Relaxed crystal structures

FeB2O4 (C2/c), relaxed in r2SCAN:
{"group": "C2/c", "cell": {"a": 9.651, "b": 5.525, "c": 4.407, "beta": 109.46}, "sites": [["Fe", "4e", 0, 0.1281, 0.25], ["B", "8f", 0.1849, 0.3936, 0.8716], ["O", "8f", 0.1373, 0.4093, 0.5266], ["O", "8f", 0.1489, 0.1507, 0.9782]]}

FeB2O4 (P21/c), relaxed in r2SCAN:
{"group": "P2_1/c", "cell": {"a": 7.16, "b": 7.477, "c": 8.568, "beta": 94.49}, "sites": [["Fe", "4e", 0.0253, 0.2358, 0.3621], ["Fe", "4e", 0.4677, 0.2724, 0.3943], ["B", "4e", 0.1781, 0.096, 0.1226], ["B", "4e", 0.3195, 0.9284, 0.3583], ["B", "4e", 0.3035, 0.0635, 0.6445], ["B", "4e", 0.2031, 0.896, 0.8867], ["O", "4e", 0.2677, 0.0547, 0.9781], ["O", "4e", 0.1749, 0.9433, 0.2273], ["O", "4e", 0.2724, 0.0693, 0.4752], ["O", "4e", 0.1885, 0.9319, 0.7182], ["O", "4e", 0.2625, 0.252, 0.2079], ["O", "4e", 0.3318, 0.7523, 0.4315], ["O", "4e", 0.9845, 0.1612, 0.0724], ["O", "4e", 0.4992, 0.0244, 0.7024]]}

Bi4MnFe3O12 (P1), relaxed in r2SCAN:
{"group": "P1", "cell": {"a": 5.574, "b": 5.638, "c": 9.554, "alpha": 88.6, "beta": 73.51, "gamma": 60.7}, "sites": [["Bi", "1a", 0, 0, 0], ["Bi", "1a", 0.0003, 0.5121, 0.5017], ["Bi", "1a", 0.4936, 0.2597, 0.7536], ["Bi", "1a", 0.5155, 0.7379, 0.253], ["Mn", "1a", 0.8544, 0.0791, 0.3576], ["Fe", "1a", 0.3338, 0.3279, 0.1132], ["Fe", "1a", 0.3314, 0.8406, 0.6131], ["Fe", "1a", 0.8268, 0.5902, 0.8635], ["O", "1a", 0.1223, 0.1325, 0.1965], ["O", "1a", 0.1492, -0.0037, 0.4575], ["O", "1a", 0.1322, 0.6479, 0.7006], ["O", "1a", 0.1416, 0.1684, 0.757], ["O", "1a", 0.1398, 0.4893, 0.9674], ["O", "1a", 0.1598, 0.6323, 0.2648], ["O", "1a", 0.6368, 0.498, 0.4469], ["O", "1a", 0.6293, 0.6276, 0.7204], ["O", "1a", 0.6311, 0.9703, 0.9528], ["O", "1a", 0.6524, 0.0917, 0.2221], ["O", "1a", 0.6606, 0.9561, 0.5112], ["O", "1a", 0.6486, 0.4292, 0.0098]]}

Bi5Fe2O12 (C2/m), relaxed in r2SCAN:
{"group": "C2/m", "cell": {"a": 12.445, "b": 6.118, "c": 7.128, "beta": 106.53}, "sites": [["Bi", "2a", 0, 0, 0], ["Bi", "4i", 0.3148, 0, 0.6635], ["Bi", "4i", 0.3194, 0, 0.1484], ["Fe", "4h", 0, 0.2345, 0.5], ["O", "4i", 0.0006, 0, 0.3101], ["O", "4i", 0.4994, 0, 0.6845], ["O", "8j", 0.1316, 0.2373, 0.0633], ["O", "8j", 0.1573, 0.2685, 0.5801]]}

Li4Fe3Cr3Sb2O16 (Cm), relaxed in r2SCAN:
{"group": "Cm", "cell": {"a": 10.173, "b": 5.876, "c": 9.599, "beta": 90.53}, "sites": [["Li", "2a", 0, 0, 0], ["Li", "2a", 0.0004, 0, 0.5015], ["Li", "2a", 0.3366, 0, 0.5859], ["Li", "2a", 0.6697, 0, 0.0887], ["Fe", "2a", 0.17, 0, 0.276], ["Fe", "4b", 0.0857, 0.2558, 0.7759], ["Cr", "2a", 0.8266, 0, 0.7776], ["Cr", "4b", 0.4154, 0.2421, 0.2769], ["Sb", "2a", 0.3348, 0, 0.0033], ["Sb", "2a", 0.6688, 0, 0.5013], ["O", "2a", -0.0014, 0, 0.1867], ["O", "2a", 0.1683, 0, 0.8966], ["O", "2a", 0.3339, 0, 0.3841], ["O", "2a", 0.4838, 0, 0.1489], ["O", "2a", 0.5205, 0, 0.6417], ["O", "2a", 0.667, 0, 0.8859], ["O", "2a", 0.8361, 0, 0.3929], ["O", "2a", 0.9983, 0, 0.6893], ["O", "4b", 0.083, 0.2501, 0.3954], ["O", "4b", 0.2454, 0.2794, 0.6446], ["O", "4b", 0.2634, 0.2251, 0.1455], ["O", "4b", 0.4159, 0.2515, 0.8944]]}

FeB2O4 (Pbcn), relaxed in r2SCAN:
{"group": "Pbcn", "cell": {"a": 11.453, "b": 4.334, "c": 5.698}, "sites": [["Fe", "4c", 0, 0.3625, 0.25], ["B", "8d", 0.1932, 0.8122, 0.075], ["O", "8d", 0.0856, 0.7013, 0.0423], ["O", "8d", 0.2075, 0.1306, 0.0959]]}
